Relaxed structures from a DFT study of Cl on Se's site in free-standing monolayer 1T-SnSe2

They can include metastable forms and reference structures, such as a clean host or a free molecule. Learned potentials proposed many of the starting structures, and made any amorphous part.

A slab (ClSe71Sn36, charge -2, net moment 1 μB), relaxed in r2SCAN+rVV10:
108
Lattice="22.8928 0 0 -11.4464 19.8258 0 0 0 19" pbc="T T F"
Se 3.872 4.455 7.847
Se 1.854 1.086 7.912
Se 5.737 1.097 7.906
Se 9.534 1.08 7.942
Se 21.015 1.107 7.944
Se -0.031 4.376 7.923
Se 7.637 4.411 7.908
Se 11.457 4.413 7.941
Se 15.231 4.405 7.932
Se 19.029 4.445 7.87
Se -1.921 7.693 7.941
Se 1.916 7.712 7.939
Se 5.715 7.711 7.925
Se 9.552 7.714 7.932
Se 13.341 7.697 7.935
Se 17.171 7.716 7.935
Se 11.432 11.011 7.934
Se 15.272 11.023 7.941
Se -5.73 14.296 7.945
Se 9.51 14.288 7.943
Se 13.366 14.298 7.926
Se -7.648 17.619 7.91
Se -3.798 17.631 7.942
Se 11.444 17.568 7.863
Se 13.366 1.091 7.966
Se 17.15 1.076 7.951
Se -3.821 11.013 7.958
Se 0.011 11.028 7.974
Se 3.797 11.022 7.97
Se 7.633 11.031 7.956
Se -1.894 14.31 7.972
Se 1.898 14.303 7.989
Se 5.724 14.315 7.984
Se -0.005 17.616 7.971
Se 3.823 17.631 7.984
Se 7.607 17.618 7.955
Sn 2.003 3.358 9.38
Sn 20.88 3.359 9.402
Sn 11.444 19.704 9.389
Sn 5.744 3.304 9.47
Sn 9.54 3.303 9.516
Sn 13.344 3.304 9.531
Sn 17.141 3.304 9.507
Sn 0 6.616 9.515
Sn 3.826 6.624 9.494
Sn 7.636 6.61 9.499
Sn 11.444 6.607 9.515
Sn 15.252 6.609 9.515
Sn 19.061 6.625 9.505
Sn -1.908 9.913 9.547
Sn 1.905 9.913 9.548
Sn 5.724 9.914 9.535
Sn 9.538 9.91 9.523
Sn 13.351 9.91 9.518
Sn 17.164 9.914 9.527
Sn -3.816 13.215 9.541
Sn 7.626 13.208 9.548
Sn 11.444 13.207 9.512
Sn 15.262 13.21 9.52
Sn -5.722 16.518 9.511
Sn -1.91 16.518 9.545
Sn 9.525 16.495 9.517
Sn 13.362 16.496 9.491
Sn -7.62 19.82 9.485
Sn -3.814 19.821 9.509
Sn -0.004 19.822 9.542
Sn 7.612 19.815 9.534
Sn -0.003 13.215 9.563
Sn 3.81 13.213 9.569
Sn 1.903 16.518 9.569
Sn 5.715 16.515 9.561
Sn 3.807 19.82 9.554
Cl -0.005 2.176 10.975
Se 3.797 2.213 11.042
Se -9.588 18.757 11.043
Se 7.598 2.19 11.081
Se 11.45 2.202 11.117
Se 15.261 2.196 11.115
Se 19.13 2.217 11.077
Se -1.919 5.458 11.063
Se 1.921 5.477 11.057
Se 5.703 5.495 11.059
Se 9.54 5.521 11.092
Se 13.34 5.51 11.1
Se 17.185 5.516 11.085
Se -3.829 8.779 11.111
Se 0.01 8.785 11.125
Se 3.802 8.772 11.109
Se 7.643 8.795 11.103
Se 11.435 8.793 11.097
Se 15.268 8.805 11.103
Se -5.74 12.117 11.111
Se -1.907 12.123 11.133
Se 1.894 12.106 11.142
Se 5.736 12.121 11.136
Se 9.536 12.113 11.108
Se 13.36 12.129 11.097
Se -7.651 15.418 11.092
Se -3.819 15.421 11.117
Se -0.02 15.407 11.141
Se 7.632 15.413 11.128
Se 11.464 15.424 11.085
Se -5.727 18.747 11.086
Se -1.932 18.731 11.113
Se 1.911 18.743 11.139
Se 5.718 18.731 11.135
Se 9.596 18.774 11.071
Se 3.826 15.416 11.153

A slab (ClSe71Sn36, net moment 1 μB), relaxed in HSE06:
108
Lattice="22.9362 0 0 -11.4681 19.8634 0 0 0 19" pbc="T T F"
Se 17.195 1.092 7.935
Se 15.262 4.418 7.937
Se 3.886 4.454 7.896
Se 19.069 4.454 7.881
Se 9.557 7.725 7.948
Se 13.372 7.718 7.947
Se 11.458 11.03 7.944
Se 9.543 14.318 7.93
Se 13.391 14.332 7.945
Se 11.477 17.6 7.869
Se 7.629 17.657 7.932
Se 1.877 1.109 7.965
Se 5.733 1.106 7.965
Se 9.547 1.09 7.971
Se 13.373 1.101 7.959
Se 21.056 1.125 7.954
Se -0.016 4.387 7.975
Se 7.645 4.416 7.951
Se 11.47 4.415 7.952
Se -1.911 7.714 7.976
Se 1.91 7.725 7.98
Se 5.732 7.725 7.957
Se 17.199 7.741 7.956
Se -3.829 11.036 7.994
Se 0.005 11.036 8.001
Se 3.803 11.032 7.982
Se 7.644 11.035 7.954
Se 15.303 11.04 7.966
Se -5.734 14.336 7.985
Se -1.913 14.342 8
Se 1.898 14.33 7.987
Se 5.726 14.34 7.961
Se -7.656 17.663 7.959
Se -3.818 17.66 7.986
Se -0.018 17.651 7.981
Se 3.822 17.656 7.961
Sn 2.019 3.373 9.409
Sn 20.916 3.369 9.402
Sn 11.464 19.74 9.394
Sn 5.762 3.313 9.514
Sn 9.562 3.312 9.526
Sn 13.37 3.311 9.515
Sn 17.171 3.312 9.49
Sn 0 6.637 9.542
Sn 3.839 6.644 9.523
Sn 7.653 6.626 9.516
Sn 11.466 6.621 9.513
Sn 15.28 6.624 9.509
Sn 19.094 6.641 9.514
Sn 5.737 9.936 9.534
Sn 9.555 9.93 9.513
Sn 13.376 9.93 9.517
Sn 17.195 9.935 9.542
Sn 3.818 13.241 9.543
Sn 7.64 13.234 9.514
Sn 11.465 13.231 9.5
Sn 15.29 13.235 9.534
Sn -5.732 16.55 9.545
Sn 1.905 16.55 9.543
Sn 5.724 16.546 9.515
Sn 9.542 16.526 9.481
Sn 13.387 16.527 9.497
Sn -7.633 19.856 9.525
Sn -3.819 19.86 9.542
Sn -0.004 19.86 9.535
Sn 3.811 19.858 9.515
Sn 7.623 19.85 9.497
Sn -1.913 9.936 9.562
Sn 1.91 9.938 9.558
Sn -3.824 13.242 9.562
Sn -0.003 13.243 9.566
Sn -1.913 16.551 9.558
Cl -0.025 2.191 10.981
Se 19.161 2.214 11.036
Se -9.607 18.784 11.043
Se 9.589 18.795 11.03
Se 3.795 2.222 11.059
Se 7.627 2.206 11.096
Se 11.48 2.207 11.093
Se 15.293 2.201 11.074
Se -1.916 5.46 11.057
Se 1.913 5.482 11.068
Se 5.727 5.511 11.074
Se 9.559 5.529 11.084
Se 13.378 5.514 11.076
Se 17.207 5.515 11.063
Se -3.833 8.805 11.109
Se 0.01 8.811 11.125
Se 3.815 8.812 11.108
Se 7.658 8.823 11.087
Se 11.457 8.822 11.077
Se 15.293 8.818 11.088
Se -5.746 12.136 11.112
Se -1.912 12.144 11.131
Se 1.913 12.137 11.122
Se 9.555 12.141 11.072
Se 13.371 12.149 11.082
Se 5.743 12.151 11.098
Se -0.006 15.449 11.122
Se -7.672 15.456 11.094
Se -3.821 15.452 11.122
Se 3.838 15.452 11.1
Se 7.643 15.455 11.07
Se 11.47 15.456 11.051
Se -5.745 18.778 11.107
Se -1.916 18.764 11.111
Se 1.918 18.773 11.097
Se 5.737 18.761 11.075

A slab (ClSe71Sn36, charge +1), relaxed in rev-vdW-DF2:
108
Lattice="23.0873 0 0 -11.5437 19.9942 0 0 0 19" pbc="T T F"
Se 3.906 4.475 7.849
Se 11.545 17.708 7.847
Se 1.899 1.126 7.928
Se 5.772 1.109 7.924
Se 9.621 1.111 7.945
Se 13.468 1.112 7.946
Se 17.317 1.111 7.927
Se 21.19 1.126 7.929
Se 0 4.412 7.929
Se 7.714 4.442 7.92
Se 11.545 4.442 7.938
Se 15.376 4.443 7.926
Se 19.182 4.476 7.855
Se -1.924 7.774 7.926
Se 1.922 7.774 7.922
Se 5.782 7.788 7.916
Se 9.627 7.776 7.925
Se 13.465 7.777 7.93
Se 17.307 7.788 7.925
Se -3.848 11.107 7.944
Se -0.001 11.106 7.942
Se 3.848 11.107 7.936
Se 7.697 11.107 7.927
Se 11.546 11.101 7.924
Se 15.394 11.107 7.936
Se -5.771 14.439 7.943
Se -1.924 14.44 7.948
Se 1.923 14.441 7.945
Se 5.772 14.441 7.936
Se 9.613 14.426 7.914
Se 13.477 14.425 7.918
Se -7.694 17.774 7.923
Se -3.848 17.773 7.945
Se 0 17.774 7.949
Se 3.848 17.775 7.943
Se 7.695 17.775 7.921
Sn 2.03 3.393 9.4
Sn 21.059 3.392 9.404
Sn 11.544 19.874 9.401
Sn 5.801 3.336 9.508
Sn 9.628 3.334 9.541
Sn 13.461 3.334 9.544
Sn 17.288 3.336 9.515
Sn 0.001 6.688 9.524
Sn 3.866 6.687 9.506
Sn 7.707 6.67 9.519
Sn 11.544 6.666 9.535
Sn 15.382 6.67 9.528
Sn 19.223 6.686 9.514
Sn -5.776 10.002 9.542
Sn -1.924 10.006 9.542
Sn 1.926 10.006 9.537
Sn 5.778 10.003 9.531
Sn 9.622 9.996 9.528
Sn 13.467 9.996 9.534
Sn -7.693 13.322 9.538
Sn -3.845 13.33 9.548
Sn 0.001 13.332 9.549
Sn 3.846 13.33 9.541
Sn 7.694 13.322 9.53
Sn 11.544 13.318 9.517
Sn 9.61 16.635 9.504
Sn 13.478 16.635 9.506
Sn -5.764 16.656 9.541
Sn 1.922 16.66 9.549
Sn 5.765 16.656 9.537
Sn -7.675 19.982 9.523
Sn -3.839 19.99 9.543
Sn 3.84 19.99 9.544
Sn 7.676 19.982 9.524
Sn -1.92 16.66 9.551
Sn 0.001 19.992 9.551
Cl 0.001 2.219 11.008
Se 3.802 2.239 11.085
Se 7.68 2.222 11.136
Se 11.543 2.221 11.15
Se 15.408 2.22 11.14
Se 19.288 2.238 11.089
Se -1.914 5.504 11.088
Se 1.918 5.505 11.084
Se 5.763 5.549 11.107
Se 17.326 5.548 11.115
Se 9.614 5.556 11.135
Se 13.472 5.555 11.139
Se -3.839 8.873 11.139
Se 0.002 8.876 11.14
Se 3.842 8.873 11.13
Se 7.694 8.883 11.129
Se 11.543 8.888 11.134
Se 15.393 8.883 11.138
Se -5.772 12.219 11.147
Se -1.922 12.216 11.149
Se 1.926 12.215 11.145
Se 5.773 12.218 11.138
Se 9.622 12.223 11.128
Se 13.464 12.223 11.132
Se -7.704 15.565 11.134
Se -3.85 15.553 11.15
Se 3.852 15.551 11.145
Se 7.705 15.563 11.129
Se 11.543 15.561 11.105
Se -9.658 18.913 11.084
Se -5.781 18.888 11.141
Se 5.782 18.886 11.14
Se 9.659 18.912 11.084
Se 0.002 15.55 11.153
Se -1.926 18.884 11.151
Se 1.928 18.883 11.151

A slab (ClSe71Sn36, net moment 1 μB), relaxed in rev-vdW-DF2:
108
Lattice="23.0873 0 0 -11.5437 19.9942 0 0 0 19" pbc="T T F"
Se 11.544 17.708 7.847
Se 1.887 1.135 7.921
Se 5.784 1.118 7.923
Se 9.613 1.116 7.944
Se 13.474 1.116 7.943
Se 17.304 1.118 7.921
Se 21.202 1.135 7.919
Se 0.001 4.4 7.924
Se 7.712 4.435 7.925
Se 11.544 4.444 7.94
Se 15.375 4.436 7.924
Se 3.904 4.476 7.855
Se 19.183 4.477 7.853
Se -1.934 7.782 7.924
Se 1.935 7.782 7.924
Se 5.773 7.793 7.924
Se 9.632 7.782 7.933
Se 13.456 7.782 7.933
Se 17.315 7.794 7.924
Se -3.848 11.099 7.944
Se 0 11.108 7.945
Se 3.848 11.099 7.943
Se 7.696 11.107 7.937
Se 11.544 11.093 7.93
Se 15.392 11.107 7.938
Se -5.778 14.445 7.942
Se -1.916 14.445 7.948
Se 1.916 14.445 7.947
Se 5.779 14.444 7.94
Se 9.605 14.43 7.918
Se 13.484 14.43 7.919
Se -7.694 17.761 7.92
Se -3.847 17.774 7.944
Se 0 17.764 7.948
Se 3.848 17.774 7.942
Se 7.695 17.761 7.918
Sn 2.027 3.392 9.405
Sn 21.061 3.392 9.403
Sn 11.544 19.875 9.397
Sn 11.544 -0.001 9.549
Sn 5.798 3.335 9.514
Sn 9.627 3.335 9.543
Sn 13.461 3.334 9.543
Sn 17.29 3.335 9.512
Sn -3.863 6.687 9.513
Sn 0 6.682 9.524
Sn 3.863 6.687 9.514
Sn 7.704 6.67 9.53
Sn 11.544 6.666 9.54
Sn 15.384 6.67 9.529
Sn -5.776 10.003 9.542
Sn -1.924 10.004 9.542
Sn 1.924 10.004 9.542
Sn 5.777 10.003 9.541
Sn 9.621 9.997 9.538
Sn 13.467 9.997 9.538
Sn -7.694 13.323 9.539
Sn -3.846 13.331 9.548
Sn 3.847 13.331 9.547
Sn 7.694 13.324 9.537
Sn 11.544 13.32 9.524
Sn 9.609 16.638 9.506
Sn 13.479 16.638 9.507
Sn -5.766 16.659 9.539
Sn 1.922 16.661 9.549
Sn 5.767 16.659 9.537
Sn -7.681 19.986 9.52
Sn -3.842 19.992 9.542
Sn 3.843 19.992 9.539
Sn 7.682 19.986 9.518
Sn 0 13.333 9.551
Sn -1.921 16.661 9.551
Cl 0.001 2.223 11.009
Se 7.681 2.222 11.139
Se 15.407 2.222 11.137
Se 3.801 2.252 11.092
Se 19.286 2.252 11.089
Se -1.928 5.498 11.092
Se 1.928 5.498 11.093
Se 5.753 5.543 11.116
Se 17.335 5.543 11.114
Se 9.624 5.551 11.142
Se 13.464 5.551 11.141
Se -3.841 8.874 11.138
Se 0 8.886 11.143
Se 3.841 8.874 11.138
Se 7.695 8.893 11.14
Se 11.544 8.888 11.14
Se 15.393 8.893 11.14
Se -5.781 12.215 11.148
Se 5.781 12.215 11.147
Se 9.615 12.219 11.137
Se 13.472 12.219 11.137
Se -7.704 15.565 11.134
Se -3.852 15.563 11.15
Se 3.853 15.563 11.148
Se 7.704 15.565 11.132
Se 11.544 15.573 11.108
Se -9.671 18.907 11.087
Se -5.774 18.884 11.14
Se 1.936 18.881 11.15
Se 5.774 18.884 11.138
Se 9.671 18.908 11.085
Se 11.544 2.232 11.151
Se -1.916 12.211 11.151
Se 1.917 12.211 11.151
Se 0.001 15.552 11.153
Se -1.935 18.881 11.151
